Relaxed surfaces of TiSO5 (P212121)

Miller indices refer to the conventional cell with roughly a = 11.0 Å, b = 5.2 Å, c = 6.4 Å. A slab's termination, or an adsorbate's site, needn't be the most stable one. Unless it was free, the lattice is the bulk crystal's, which may come from another functional.

A (100) slab (20 O, 4 S and 4 Ti atoms), relaxed in r2SCAN:
28
Lattice="5.1529 0 0 0 6.5047 0 0 0 26.4844" pbc="T T F"
O 1.19 4.935 7.327
S 1.381 5.152 8.711
O 2.764 5.662 9.022
O 0.374 6.081 9.312
O 1.268 3.878 9.506
Ti 3.869 0.412 10.091
O 2.431 1.471 10.214
O 4.944 1.825 10.506
Ti 1.287 2.643 10.961
O 3.848 5.978 11.725
O 2.95 3.739 11.784
O 0.171 4.106 12.112
S 3.969 4.602 12.352
O 1.413 1.552 12.7
O 3.74 4.804 13.784
S 1.184 1.35 14.133
O 4.982 0.854 14.372
O 2.203 0.487 14.7
O 1.305 2.726 14.76
Ti 3.866 5.895 15.523
O 0.209 5.078 15.978
O 2.722 4.723 16.271
Ti 1.284 3.664 16.394
O 3.884 0.626 16.979
O 4.779 2.829 17.173
O 2.389 2.41 17.462
S 3.772 1.9 17.774
O 3.962 1.683 19.158

A (101) slab (40 O, 8 S and 8 Ti atoms), relaxed in r2SCAN:
56
Lattice="5.1529 0 0 0 12.789 0 0 0 26.771" pbc="T T F"
O 4.551 0.677 7.382
O 3.567 7.86 7.446
S 4.632 1.183 8.704
O 3.876 2.574 8.719
S 3.8 7.544 8.807
O 4.004 6.02 8.97
O 0.749 1.391 9.33
O 5.099 8.125 9.314
Ti 3.699 4.222 9.536
O 3.757 0.298 9.632
O 2.708 7.918 9.731
Ti 1.159 9.389 10.243
O 2.095 4.221 10.254
O 2.526 10.575 10.255
O 5.131 10.68 10.447
O 4.725 4.008 10.955
Ti 3.703 11.747 10.952
Ti 1.148 4.078 11.796
O 1.061 6.167 11.792
O 1.012 8.576 11.981
O 2.199 12.77 11.97
O 4.969 0.351 12.094
O 1.356 2.213 12.089
S 1.13 0.794 12.536
S 1.254 7.291 12.715
O 3.789 10.736 12.767
O 2.864 4.355 12.962
O 2.64 7.319 13.198
O 0.063 4.261 13.573
O 0.288 7.225 13.809
O 1.213 0.844 14.005
S 3.83 4.288 14.056
S 3.706 10.786 14.235
O 3.933 9.366 14.682
O 2.393 11.228 14.677
O 3.588 3.004 14.79
O 4.776 11.598 14.801
O 3.638 5.412 14.979
Ti 3.724 7.501 14.975
O 2.148 7.572 15.816
Ti 1.127 12.622 15.819
O 2.554 0.9 16.324
O 5.102 1.004 16.516
Ti 3.735 2.19 16.528
O 4.671 7.358 16.517
O 0.131 3.661 17.04
O 1.18 11.281 17.139
Ti 1.123 7.357 17.236
O 3.325 10.188 17.441
O 2.522 3.454 17.457
O 1.428 5.56 17.801
S 1.223 4.036 17.964
O 1.3 9.005 18.052
S 2.056 10.397 18.067
O 0.991 3.719 19.326
O 1.975 10.902 19.389
